Relaxed structures: Ia-3 Gd2O3(110) on I4/mcm CsN3(112)

2 cells of Gd2O3(110) on 3 of CsN3(112), with [001] along [1-31]; the film is strained by +5.0% and −1.7% in the plane and −1.1% along its normal. The learned potential PET-MAD placed the film on the substrate, for up to three pairs of terminations. DFT then relaxed up to 6 Å on each side of the interface, with the rest of the substrate held and the rest of the film rigid, and the same atoms of each slab alone.

The interface (36 Cs, 80 Gd, 108 N and 120 O atoms), relaxed in r2SCAN+rVV10:
344
Lattice="6.0835 9.1874 0 -12.167 9.1874 0 0 0 48" pbc="T T F"
N -10.405 11.495 6.64
N -4.322 11.495 6.64
N 1.762 11.495 6.64
Cs -2.363 4.632 6.704
Cs -8.451 9.162 6.697
Cs -2.368 9.162 6.697
Cs 3.715 9.162 6.697
Cs -8.447 13.819 6.704
Cs -2.363 13.819 6.704
N -5.397 5.718 6.795
N 0.687 5.718 6.795
N -5.403 6.895 6.778
N 0.681 6.895 6.778
N -5.404 8.072 6.758
N 0.679 8.072 6.758
N -5.397 14.905 6.795
N -5.403 16.082 6.778
N -5.404 17.259 6.758
N 0.664 2.306 7.04
N -5.42 11.493 7.04
N 0.664 11.493 7.04
N -0.439 2.303 7.46
N -6.522 11.49 7.46
N -0.439 11.49 7.46
N -7.967 6.898 8.924
N -1.884 6.898 8.924
N 4.2 6.898 8.924
N -2.737 2.288 9.723
N -2.741 3.464 9.725
N -8.822 6.897 9.734
N -2.738 6.897 9.734
N 3.345 6.897 9.734
Cs -11.862 9.209 9.749
Cs -5.778 9.209 9.749
Cs 0.305 9.209 9.749
N -8.816 10.3 9.733
N -2.733 10.3 9.733
N 3.351 10.3 9.733
N -8.821 11.476 9.723
N -2.737 11.476 9.723
N -8.824 12.651 9.725
N -2.741 12.651 9.725
Cs -5.783 4.58 9.758
Cs 0.301 4.58 9.758
Cs -5.783 13.768 9.758
N -3.591 6.895 10.543
N 2.493 6.895 10.543
N -3.591 16.082 10.543
N 0.867 2.297 12.015
N -5.216 11.484 12.015
N 0.867 11.484 12.015
N -0.026 2.297 12.792
Cs -3.068 4.594 12.792
Cs 3.015 4.594 12.792
N -6.11 5.707 12.792
N -0.026 5.707 12.792
N -6.11 6.891 12.792
N -0.027 6.891 12.792
N -6.11 8.074 12.792
N -0.027 8.074 12.792
Cs -9.152 9.187 12.792
Cs -3.068 9.187 12.792
Cs 3.015 9.187 12.792
N -6.11 11.484 12.792
N -0.026 11.484 12.792
Cs -3.068 13.781 12.792
N -6.11 14.894 12.792
N -6.11 16.078 12.792
N -6.11 17.262 12.792
N -0.92 2.297 13.568
N -7.004 11.484 13.568
N -0.92 11.484 13.568
N -8.685 6.891 15.027
N -2.601 6.891 15.027
N 3.482 6.891 15.027
N -3.495 3.481 15.803
Cs -0.453 4.594 15.803
N -3.495 6.891 15.803
N 2.588 6.891 15.803
Cs -6.537 9.187 15.803
Cs -0.453 9.187 15.803
Cs 5.63 9.187 15.803
N -9.579 10.3 15.803
N -3.495 10.3 15.803
N 2.588 10.3 15.803
N -9.579 11.484 15.803
N -3.495 11.484 15.803
N 2.588 11.484 15.803
N -9.579 12.668 15.803
N -3.495 12.668 15.803
Cs -6.537 13.781 15.803
Cs -0.453 13.781 15.803
N -3.495 16.078 15.803
N -4.389 6.891 16.579
N 1.694 6.891 16.579
N -4.389 16.078 16.579
N -6.079 11.535 17.988
N 0.156 11.47 18.036
N 0.139 2.225 18.148
N -7.01 5.779 18.625
N -6.984 6.954 18.649
N -0.914 2.287 18.678
Cs -3.907 4.676 18.674
N -6.96 8.131 18.676
Cs -9.863 9.107 18.676
N -6.996 11.527 18.73
N -0.963 5.753 18.836
Cs -3.869 9.373 18.768
N -0.746 11.529 18.793
N -6.834 17.225 18.846
N -0.946 6.928 18.93
N -6.883 16.048 18.913
Cs 2.115 4.604 18.955
N -0.933 8.104 19.019
Cs 2.183 9.028 18.981
Cs -3.913 13.699 19.021
N -6.933 14.873 18.977
N -1.954 2.334 19.223
N -7.91 11.514 19.47
N -1.645 11.59 19.551
N -4.822 7.187 20.761
N 2.109 6.689 21.193
N -8.989 6.806 21.165
N -3.866 7.099 21.433
N -4.454 11.15 21.397
Cs -0.191 0.672 21.45
Cs -0.407 13.908 21.613
Cs -7.093 9.371 21.656
N -3.957 16.152 21.652
N 1.26 6.653 21.998
N 2.107 10.496 22.038
N 1.245 11.3 22.013
N -3.787 11.908 21.988
Cs -2.124 3.999 22.138
N -2.888 6.993 22.082
Cs -1.3 9.637 22.066
N 2.973 9.712 22.077
N -5.03 16.319 22.117
N 0.945 3.527 22.305
N -10.308 11.987 22.413
Cs -7.259 13.889 22.358
N -9.408 11.239 22.517
N -3.087 12.669 22.553
N 0.396 6.61 22.804
O -6.169 11.563 24.299
O -0.143 0.352 24.356
O -3.005 2.424 24.364
O -3.144 9.487 24.41
O -0.373 13.396 24.484
Gd -5.694 16.511 24.54
O 2.769 4.261 24.595
Gd -2.707 7.236 24.568
Gd 0.649 4.906 24.656
Gd 3.63 9.431 24.673
Gd -2.534 13.894 24.711
O -1.664 5.218 24.772
O -7.652 9.182 24.825
Gd -5.423 9.476 24.761
O -4.753 14.449 24.801
O 4.38 7.125 24.892
O -4.803 7.16 24.948
O 1.424 9.309 24.867
Gd -8.32 11.467 24.897
Gd 0.906 11.556 24.87
Gd -5.32 12.702 26.123
Gd -2.195 3.511 26.154
O -7.9 6.183 26.201
O 1.303 6.252 26.244
O 0.133 3.441 26.33
Gd -5.683 5.596 26.324
Gd 3.506 5.595 26.346
Gd 0.435 1.071 26.435
O -1.725 8.013 26.362
O -2.964 12.587 26.36
O -4.778 17.225 26.355
Gd -2.569 10.226 26.469
O -4.445 3.632 26.566
O 4.208 10.351 26.634
O -9.519 10.61 26.577
O -0.398 10.677 26.553
O -7.495 12.765 26.592
Gd -8.64 8.394 26.657
Gd 0.486 8.432 26.657
O -4.916 10.385 26.654
O -4.713 6.98 27.976
O 4.429 6.996 27.99
O -1.916 4.808 28.086
Gd 0.417 4.985 28.091
O -4.978 13.988 28.07
Gd -2.651 14.172 28.102
O -7.478 9.531 28.262
O 1.638 9.555 28.269
Gd -8.523 11.684 28.343
Gd 0.609 11.694 28.332
Gd -5.475 16.278 28.347
O 2.641 4.638 28.37
Gd -2.422 7.074 28.352
O -0.418 13.833 28.361
O 0.1 0.19 28.576
O -9.254 7.147 28.644
O -0.131 7.151 28.65
Gd -5.265 9.175 28.587
Gd 3.862 9.189 28.572
O -2.944 9.363 28.584
O 0.055 3.828 30.02
Gd -5.306 5.794 29.958
Gd 3.82 5.794 29.958
O -9.57 10.564 30.023
O -0.445 10.564 30.023
O -2.987 13.016 30.02
O -4.464 3.506 30.121
O -7.506 12.694 30.121
Gd -2.259 3.936 30.18
Gd -8.358 8.557 30.199
Gd 0.767 8.557 30.199
Gd -5.3 13.123 30.18
O -1.937 1.577 30.25
O -3.111 6.183 30.345
O -4.979 10.764 30.25
O -6.152 15.37 30.345
Gd 0.382 1.528 30.423
O -6.144 7.942 30.374
O 2.981 7.942 30.374
Gd -2.66 10.716 30.423
O -6.265 5.015 31.847
O 2.86 5.015 31.847
O -9.159 7.046 31.752
O -0.034 7.046 31.752
Gd -8.716 11.828 31.837
Gd 0.409 11.828 31.837
O -3.189 9.059 31.951
O 5.937 9.059 31.951
Gd 0.604 4.789 32.066
Gd -5.481 9.382 32.066
Gd 3.644 9.382 32.066
Gd -2.438 13.976 32.066
O -7.774 9.707 32.182
O 1.352 9.707 32.182
O -1.652 4.565 32.284
Gd -2.243 6.939 32.294
O -4.694 13.752 32.284
Gd -5.285 16.127 32.294
O 1.241 2.534 32.379
O -1.801 11.722 32.379
Gd -8.304 8.049 33.708
Gd 0.822 8.049 33.708
O -1.773 1.637 33.758
O -4.815 10.825 33.758
O -7.851 12.586 33.787
O 1.275 12.586 33.787
Gd 0.439 1.024 33.933
O -5.98 8 33.882
O 3.145 8 33.882
Gd -2.603 10.212 33.933
Gd -5.661 5.643 33.952
Gd 3.464 5.643 33.952
O -3.454 6.074 34.01
O -6.496 15.261 34.01
O 1.152 5.749 34.112
O -10.517 8.205 34.108
O -1.391 8.204 34.108
O -1.89 14.937 34.112
Gd -2.612 3.79 34.175
Gd -5.654 12.977 34.175
O 1.389 2.395 35.491
O -1.653 11.582 35.491
O -7.999 9.383 35.569
O 1.126 9.383 35.569
Gd -5.684 9.567 35.571
Gd 3.441 9.567 35.571
O -1.418 4.934 35.744
O -4.459 14.121 35.744
Gd -2.44 7.089 35.816
Gd -8.52 11.679 35.815
Gd 0.605 11.679 35.815
Gd -5.482 16.277 35.816
O -3.461 9.242 35.889
O 5.665 9.242 35.889
O -3.224 2.591 36.139
Gd 0.809 4.603 36.058
O -6.001 4.79 36.06
O 3.124 4.79 36.06
O -6.266 11.779 36.139
Gd -2.233 13.79 36.058
Gd 0.783 1.23 37.403
O -6.012 8.361 37.446
O 3.113 8.361 37.446
Gd -2.258 10.418 37.403
O -3.502 5.963 37.462
O -6.544 15.15 37.462
Gd -2.261 3.965 37.641
O -10.52 8.078 37.561
O -1.395 8.078 37.561
Gd -8.347 8.513 37.599
Gd 0.779 8.513 37.599
Gd -5.302 13.152 37.641
O -8.026 6.194 37.684
O 1.1 6.194 37.684
O -0.069 3.368 37.795
Gd -5.724 6.13 37.817
Gd 3.401 6.13 37.817
O -9.198 10.8 37.83
O -0.073 10.8 37.83
O -3.111 12.555 37.795
O -0.218 0.343 39.172
O -3.059 2.387 39.172
O -3.26 9.53 39.172
O -6.101 11.575 39.172
Gd -2.619 7.175 39.259
Gd -5.661 16.362 39.259
O 2.856 4.459 39.371
O -0.185 13.646 39.371
Gd -5.474 9.336 39.518
Gd 3.652 9.336 39.518
Gd 0.541 4.799 39.587
O -1.706 5.09 39.592
Gd -2.501 13.986 39.587
O -4.748 14.277 39.592
O -7.718 9.131 39.665
O 1.407 9.131 39.665
Gd -8.352 11.527 39.832
Gd 0.773 11.527 39.832
O -4.827 7.067 39.852
O 4.298 7.067 39.852
O 0.056 3.174 40.936
O -2.986 12.362 40.936
Gd -2.212 3.249 40.991
Gd -5.254 12.437 40.991
Gd 0.421 1.032 41.142
Gd -5.658 5.545 41.115
Gd 3.467 5.545 41.115
O -1.716 8.002 41.072
Gd -2.621 10.22 41.142
O -4.758 17.19 41.072
O -7.742 6.321 41.16
O 1.384 6.321 41.16
Gd -8.799 8.34 41.33
Gd 0.327 8.34 41.33
O -9.507 10.453 41.336
O -0.381 10.453 41.336
O -4.325 3.844 41.373
O -4.854 10.276 41.422
O 4.271 10.276 41.422
O -7.366 13.031 41.373

The strained slab of Ia-3 Gd2O3(110) alone (80 Gd and 120 O atoms), relaxed in r2SCAN+rVV10:
200
Lattice="6.0835 9.1874 0 -12.167 9.1874 0 0 0 30.24" pbc="T T F"
O -3.068 2.389 6.514
O -6.11 11.577 6.514
O -0.119 0.334 6.593
O -3.161 9.522 6.593
O 2.694 4.192 6.74
Gd -2.688 7.339 6.722
O -0.348 13.379 6.74
Gd -5.729 16.526 6.722
Gd 0.618 4.821 6.914
O -1.598 5.326 6.896
Gd -5.451 9.495 6.892
Gd 3.674 9.495 6.892
Gd -2.424 14.008 6.914
O -4.64 14.513 6.895
Gd -8.25 11.525 7.049
Gd 0.876 11.525 7.049
O -7.662 9.236 7.056
O 1.463 9.236 7.056
O -4.739 7.177 7.181
O 4.386 7.176 7.181
Gd -2.231 3.556 8.234
Gd -5.273 12.744 8.234
O -7.851 6.218 8.403
O 1.274 6.218 8.403
O 0.107 3.45 8.509
Gd -5.629 5.591 8.51
Gd 3.496 5.591 8.51
O -1.752 8.019 8.528
O -2.935 12.637 8.509
O -4.794 17.206 8.528
Gd 0.454 1.07 8.627
Gd -2.588 10.257 8.627
O -4.434 3.602 8.739
O -9.514 10.648 8.741
O -0.389 10.648 8.741
O -7.475 12.79 8.739
Gd -8.647 8.433 8.839
Gd 0.479 8.433 8.838
O -4.913 10.408 8.822
O 4.212 10.408 8.822
O -1.925 4.807 10.237
O -4.71 6.983 10.175
O 4.416 6.983 10.175
O -4.967 13.994 10.237
Gd 0.401 4.991 10.285
Gd -2.64 14.179 10.285
O -7.482 9.544 10.444
O 1.643 9.544 10.444
O 2.636 4.636 10.534
Gd -2.436 7.081 10.521
Gd -8.508 11.689 10.506
Gd 0.618 11.689 10.506
O -0.406 13.824 10.534
Gd -5.478 16.268 10.521
Gd -5.263 9.188 10.743
Gd 3.862 9.188 10.743
O 0.099 0.183 10.754
O -9.259 7.149 10.822
O -0.134 7.149 10.822
O -2.943 9.37 10.754
Gd -5.304 5.793 12.13
Gd 3.821 5.793 12.13
O 0.056 3.828 12.192
O -9.569 10.563 12.195
O -0.443 10.563 12.195
O -2.985 13.015 12.192
O -4.463 3.506 12.293
O -7.504 12.693 12.293
O -1.935 1.576 12.423
Gd -2.257 3.935 12.353
Gd -8.356 8.556 12.371
Gd 0.769 8.556 12.371
O -4.977 10.763 12.423
Gd -5.299 13.123 12.353
O -3.109 6.182 12.517
O -6.142 7.942 12.546
O 2.983 7.941 12.546
O -6.151 15.369 12.517
Gd 0.384 1.528 12.595
Gd -2.658 10.715 12.595
O -9.158 7.046 13.924
O -0.033 7.046 13.924
O -6.264 5.014 14.019
O 2.861 5.014 14.019
Gd -8.715 11.828 14.009
Gd 0.411 11.828 14.009
O -3.187 9.058 14.124
O 5.938 9.058 14.124
Gd 0.605 4.788 14.238
Gd -5.479 9.382 14.238
Gd 3.646 9.382 14.238
Gd -2.436 13.975 14.238
O -7.772 9.707 14.354
O 1.353 9.707 14.354
O -1.651 4.564 14.457
Gd -2.241 6.939 14.467
O -4.692 13.752 14.457
Gd -5.283 16.126 14.467
O 1.242 2.534 14.551
O -1.8 11.721 14.551
O -1.771 1.637 15.93
Gd -8.302 8.048 15.88
Gd 0.823 8.048 15.88
O -4.813 10.824 15.93
O -7.849 12.585 15.96
O 1.276 12.585 15.96
Gd 0.44 1.024 16.105
Gd -5.659 5.643 16.124
Gd 3.466 5.642 16.124
O -5.979 7.999 16.054
O 3.146 7.999 16.054
Gd -2.602 10.211 16.105
O -3.453 6.073 16.182
O -6.495 15.261 16.182
Gd -2.611 3.789 16.347
O 1.153 5.749 16.284
O -10.515 8.204 16.28
O -1.39 8.204 16.28
Gd -5.652 12.977 16.347
O -1.888 14.936 16.284
O 1.39 2.394 17.663
O -7.998 9.382 17.742
O 1.127 9.382 17.742
Gd -5.683 9.567 17.743
Gd 3.443 9.567 17.743
O -1.651 11.582 17.663
O -1.416 4.933 17.916
O -4.458 14.121 17.916
Gd -2.439 7.089 17.988
Gd -8.518 11.678 17.987
Gd 0.607 11.678 17.987
Gd -5.481 16.276 17.988
O -3.459 9.242 18.061
O 5.666 9.242 18.061
Gd 0.81 4.602 18.23
O -6 4.789 18.233
O 3.125 4.789 18.233
Gd -2.232 13.789 18.23
O -3.222 2.591 18.311
O -6.264 11.778 18.311
Gd 0.785 1.23 19.575
O -3.501 5.962 19.634
O -6.011 8.36 19.618
O 3.115 8.36 19.618
Gd -2.257 10.417 19.575
O -6.542 15.15 19.634
O -10.518 8.078 19.733
O -1.393 8.078 19.733
Gd -2.259 3.964 19.813
Gd -8.345 8.512 19.771
Gd 0.78 8.512 19.771
Gd -5.301 13.151 19.813
O -8.024 6.194 19.856
O 1.101 6.193 19.856
O -0.067 3.367 19.968
Gd -5.722 6.13 19.989
Gd 3.403 6.129 19.989
O -9.196 10.8 20.002
O -0.071 10.8 20.002
O -3.109 12.555 19.968
O -0.217 0.342 21.344
O -3.058 2.387 21.344
O -3.259 9.53 21.344
O -6.1 11.574 21.344
Gd -2.618 7.174 21.431
Gd -5.659 16.362 21.431
O 2.858 4.458 21.543
O -0.184 13.646 21.543
Gd -5.472 9.336 21.69
Gd 3.653 9.336 21.69
Gd 0.543 4.798 21.759
O -1.705 5.089 21.764
O -7.716 9.13 21.837
O 1.409 9.13 21.837
Gd -2.499 13.985 21.759
O -4.746 14.277 21.764
O -4.825 7.066 22.024
O 4.3 7.066 22.024
Gd -8.351 11.526 22.004
Gd 0.775 11.526 22.004
O 0.057 3.174 23.108
O -2.984 12.361 23.108
Gd -2.211 3.249 23.163
O -1.714 8.002 23.244
Gd -5.252 12.436 23.163
O -4.756 17.189 23.244
Gd 0.422 1.032 23.315
Gd -5.657 5.544 23.288
Gd 3.469 5.544 23.288
O -7.74 6.321 23.332
O 1.385 6.32 23.332
Gd -2.62 10.219 23.315
O -4.323 3.843 23.545
Gd -8.797 8.339 23.502
Gd 0.328 8.339 23.502
O -9.505 10.452 23.508
O -0.38 10.452 23.508
O -7.365 13.031 23.545
O -4.853 10.276 23.594
O 4.272 10.276 23.594

The interface (36 Cs, 80 Gd, 108 N and 120 O atoms), relaxed in r2SCAN+rVV10:
344
Lattice="6.0835 9.1874 0 -12.167 9.1874 0 0 0 50.4" pbc="T T F"
Cs -2.363 4.632 7.735
Cs -8.451 9.162 7.728
Cs -2.368 9.162 7.728
Cs 3.715 9.162 7.728
N -10.405 11.495 7.671
N -4.322 11.495 7.671
N 1.762 11.495 7.671
Cs -8.447 13.819 7.735
Cs -2.363 13.819 7.735
N -5.397 5.718 7.826
N 0.687 5.718 7.826
N -5.403 6.895 7.81
N 0.681 6.895 7.81
N -5.404 8.072 7.789
N 0.679 8.072 7.789
N -5.397 14.905 7.826
N -5.403 16.082 7.81
N -5.404 17.259 7.789
N 0.664 2.306 8.071
N -5.42 11.493 8.071
N 0.664 11.493 8.071
N -0.439 2.303 8.492
N -6.522 11.49 8.492
N -0.439 11.49 8.492
N -7.967 6.898 9.955
N -1.884 6.898 9.955
N 4.2 6.898 9.955
N -2.737 2.288 10.754
N -2.741 3.464 10.756
Cs -5.783 4.58 10.789
Cs 0.301 4.58 10.789
N -8.822 6.897 10.765
N -2.738 6.897 10.765
N 3.345 6.897 10.765
Cs -11.862 9.209 10.781
Cs -5.778 9.209 10.781
Cs 0.305 9.209 10.781
N -8.816 10.3 10.764
N -2.733 10.3 10.764
N 3.351 10.3 10.764
N -8.821 11.476 10.754
N -2.737 11.476 10.754
N -8.824 12.651 10.756
N -2.741 12.651 10.756
Cs -5.783 13.768 10.789
N -3.591 6.895 11.574
N 2.493 6.895 11.574
N -3.591 16.082 11.574
N 0.867 2.297 13.047
N -5.216 11.484 13.047
N 0.867 11.484 13.047
N -0.026 2.297 13.823
Cs -3.068 4.594 13.823
Cs 3.015 4.594 13.823
N -6.11 5.707 13.823
N -0.026 5.707 13.823
N -6.11 6.891 13.823
N -0.027 6.891 13.823
N -6.11 8.074 13.823
N -0.027 8.074 13.823
Cs -9.152 9.187 13.823
Cs -3.068 9.187 13.823
Cs 3.015 9.187 13.823
N -6.11 11.484 13.823
N -0.026 11.484 13.823
Cs -3.068 13.781 13.823
N -6.11 14.894 13.823
N -6.11 16.078 13.823
N -6.11 17.262 13.823
N -0.92 2.297 14.599
N -7.004 11.484 14.599
N -0.92 11.484 14.599
N -8.685 6.891 16.058
N -2.601 6.891 16.058
N 3.482 6.891 16.058
N -3.495 3.481 16.834
Cs -0.453 4.594 16.834
N -3.495 6.891 16.834
N 2.588 6.891 16.834
Cs -6.537 9.187 16.834
Cs -0.453 9.187 16.834
Cs 5.63 9.187 16.834
N -9.579 10.3 16.834
N -3.495 10.3 16.834
N 2.588 10.3 16.834
N -9.579 11.484 16.834
N -3.495 11.484 16.834
N 2.588 11.484 16.834
N -9.579 12.668 16.834
N -3.495 12.668 16.834
Cs -6.537 13.781 16.834
Cs -0.453 13.781 16.834
N -3.495 16.078 16.834
N -4.389 6.891 17.611
N 1.694 6.891 17.611
N -4.389 16.078 17.611
N -0.112 11.482 19.027
N 0.139 2.323 19.068
N -6.094 11.479 19.145
N -1.054 7.825 19.557
N -6.996 15.043 19.628
N -0.825 2.263 19.749
N -6.972 16.219 19.713
N 5.216 8.203 19.804
Cs -3.95 9.165 19.797
Cs 2.116 9.21 19.765
Cs -9.89 9.316 19.844
N -1.015 11.47 19.783
Cs -3.935 13.787 19.791
N -0.915 6.692 19.859
Cs 2.253 4.551 20.001
N -7.033 5.668 19.993
N -6.986 6.844 20.001
N -6.941 8.025 20.006
N -6.916 11.489 19.995
Cs -3.967 4.422 20.078
N -0.777 5.565 20.17
N -1.782 2.2 20.426
N -1.917 11.452 20.539
N -7.732 11.5 20.842
N -4.532 16.264 21.846
N 2.837 7.02 22.023
N -3.675 6.936 22.091
N 1.102 11.101 22.167
Cs -1.12 8.86 22.513
N -3.663 16.294 22.63
Cs -6.79 14.358 22.681
N -4.466 6.435 22.789
N 1.991 11.512 22.81
N 2.08 7.274 22.884
Cs 4.926 9.353 22.873
Cs -6.498 9.057 23.15
N -5.162 11.944 23.243
N -4.255 11.203 23.323
N -3.187 2.755 23.43
N -8.857 7.125 23.402
N -3.365 10.45 23.43
Cs -1.838 13.218 23.415
N 2.593 3.922 23.5
N -5.297 5.939 23.465
Cs -0.752 4.748 23.685
N 1.323 7.547 23.739
N -10.149 12.098 23.698
N -10.743 11.103 23.872
O -1.787 8.168 25.629
O 4.078 9.748 25.681
O -5.223 9.793 25.686
O -6.423 14.276 25.716
O -4.952 17.285 25.684
Gd -5.399 5.137 25.788
Gd -8.69 14.163 25.774
Gd -2.89 2.709 25.946
Gd -8.99 7.305 25.923
O -0.738 3.082 26.026
O -3.15 5.043 25.989
O 1.312 5.425 25.996
Gd 0.248 7.403 25.995
Gd -5.905 11.987 25.969
O -3.739 12.277 26.004
O -1.562 14.641 25.956
Gd 0.184 0.947 26.132
Gd -2.986 10.083 26.094
O -8.236 12.127 26.133
O 0.854 12.203 26.089
O -8.054 8.734 27.278
Gd -5.971 15.878 27.254
O 3.855 6.523 27.388
O -5.187 6.582 27.442
Gd -2.839 6.732 27.38
O 1.129 8.791 27.354
Gd 0.299 4.211 27.629
Gd 3.419 8.842 27.65
O -1.694 11.234 27.613
Gd -2.635 13.373 27.578
O 1.367 2.122 27.673
Gd -5.773 8.846 27.663
O -3.739 15.512 27.688
O -0.645 6.436 27.779
Gd 0.512 10.965 27.94
O 5.668 8.939 27.981
O -3.511 8.964 27.953
Gd -8.602 10.935 27.971
O -6.256 11.107 28.008
O 2.852 11.075 28.007
Gd -8.643 7.509 29.328
O -6.267 14.785 29.331
O -0.712 3.121 29.416
O -3.215 5.608 29.366
Gd 0.533 7.553 29.38
O -3.724 12.327 29.386
O 1.353 5.284 29.492
Gd 3.566 5.699 29.542
O -1.691 14.479 29.475
Gd 0.486 1.139 29.588
Gd -5.563 5.71 29.553
Gd -2.557 10.335 29.571
O -8.302 12.544 29.623
O 0.808 12.558 29.613
O -6.469 7.944 29.705
O 2.718 7.939 29.701
Gd -2.922 3.308 29.791
O -9.464 9.671 29.76
O -0.341 9.698 29.757
Gd -5.948 12.506 29.794
O -3.34 8.81 31.11
O 5.785 8.81 31.11
Gd 0.145 4.404 31.195
O -0.446 6.778 31.205
Gd -2.897 13.592 31.195
O -3.488 15.965 31.205
O -6.495 10.822 31.309
O 2.631 10.822 31.309
Gd -2.702 6.552 31.423
Gd -8.787 11.146 31.424
Gd 0.338 11.146 31.424
Gd -5.744 15.739 31.423
O 1.087 2.283 31.54
O -1.955 11.471 31.54
O -4.958 6.328 31.642
O 4.167 6.328 31.642
O -2.066 4.298 31.737
Gd -5.549 8.703 31.652
Gd 3.576 8.703 31.652
O -5.107 13.485 31.737
O 1.01 5.162 33.145
Gd -11.61 9.812 33.066
Gd -2.485 9.812 33.066
O -8.121 12.588 33.116
O 1.004 12.588 33.116
O -2.031 14.349 33.145
O -9.287 9.764 33.24
O -0.161 9.763 33.24
Gd -2.868 2.788 33.291
Gd -8.967 7.407 33.31
Gd 0.158 7.407 33.31
Gd -5.909 11.975 33.291
O -6.761 7.837 33.367
O 2.365 7.837 33.367
Gd -5.918 5.553 33.532
Gd 3.207 5.553 33.532
O -2.154 7.513 33.47
O -4.697 9.968 33.466
O 4.428 9.968 33.466
O -5.196 16.7 33.47
O -1.917 4.158 34.849
O -4.959 13.346 34.849
O 0.861 1.959 34.927
O -2.18 11.146 34.927
Gd -8.99 11.331 34.929
Gd 0.135 11.331 34.929
O -4.724 6.697 35.102
O 4.402 6.697 35.102
Gd 0.341 4.255 35.172
Gd -5.747 8.853 35.174
Gd 3.379 8.853 35.174
O -6.767 11.006 35.246
O 2.358 11.006 35.246
Gd -2.701 13.442 35.172
Gd -2.498 6.366 35.415
O -0.182 6.553 35.418
Gd -5.539 15.554 35.415
O -3.224 15.741 35.418
O 2.595 4.355 35.497
O -0.447 13.542 35.497
Gd -2.528 2.963 36.815
Gd -5.57 12.151 36.815
O -6.793 7.734 36.879
O 2.332 7.734 36.879
O -9.335 10.186 36.876
O -0.21 10.186 36.876
Gd 0.519 1.106 37.037
O -4.728 9.863 36.978
O 4.397 9.863 36.978
Gd -2.523 10.293 37.037
Gd -5.581 5.726 37.055
Gd 3.545 5.726 37.055
O -2.201 7.934 37.107
O -5.243 17.121 37.107
O -0.333 3.352 37.201
O -3.367 5.112 37.231
O -3.375 12.54 37.201
O -6.408 14.299 37.231
Gd -9.008 7.885 37.28
Gd 0.118 7.885 37.28
O 2.729 4.241 38.547
O -0.313 13.428 38.547
Gd -5.945 8.991 38.645
Gd 3.18 8.991 38.645
O -6.554 11.365 38.636
O 2.571 11.365 38.636
O -0.397 6.214 38.778
Gd -8.788 11.139 38.847
Gd 0.337 11.139 38.847
O -3.439 15.402 38.778
Gd -2.688 6.545 38.863
Gd -5.73 15.732 38.863
O -4.98 6.897 38.951
O 4.145 6.897 38.951
O 1.142 1.759 39.12
Gd 0.562 4.113 39.061
O -1.9 10.947 39.12
Gd -2.479 13.3 39.061
O -8.159 8.876 39.196
O 0.966 8.876 39.196
Gd -5.501 5.287 40.501
O -5.012 9.82 40.514
O 4.113 9.82 40.514
Gd -8.543 14.475 40.501
O -3.233 5.162 40.608
O -2.021 8.006 40.559
O -6.275 14.349 40.608
O -5.063 17.193 40.559
Gd -2.894 2.855 40.726
Gd -5.936 12.042 40.726
O -0.672 3.251 40.808
Gd -8.968 7.355 40.836
Gd 0.158 7.355 40.836
O -8.247 12.127 40.838
O 0.879 12.127 40.838
O -3.713 12.438 40.808
O 1.383 5.352 40.908
O -1.659 14.54 40.908
Gd 0.229 1.003 41.107
Gd -2.812 10.191 41.107
O -5.209 6.741 42.117
O 3.917 6.741 42.117
Gd -2.95 6.882 42.228
O -8.043 8.855 42.175
O 1.082 8.855 42.175
Gd -5.992 16.07 42.228
Gd 0.319 4.27 42.382
Gd -5.692 8.925 42.38
Gd 3.433 8.925 42.38
Gd -2.722 13.457 42.382
O 1.476 2.321 42.525
O -0.883 6.088 42.524
O -1.566 11.509 42.525
O -3.925 15.275 42.524
Gd -8.53 10.889 42.568
Gd 0.596 10.889 42.568
O -6.37 11.121 42.703
O 2.755 11.121 42.703
O -3.543 8.918 42.773
O 5.583 8.918 42.773
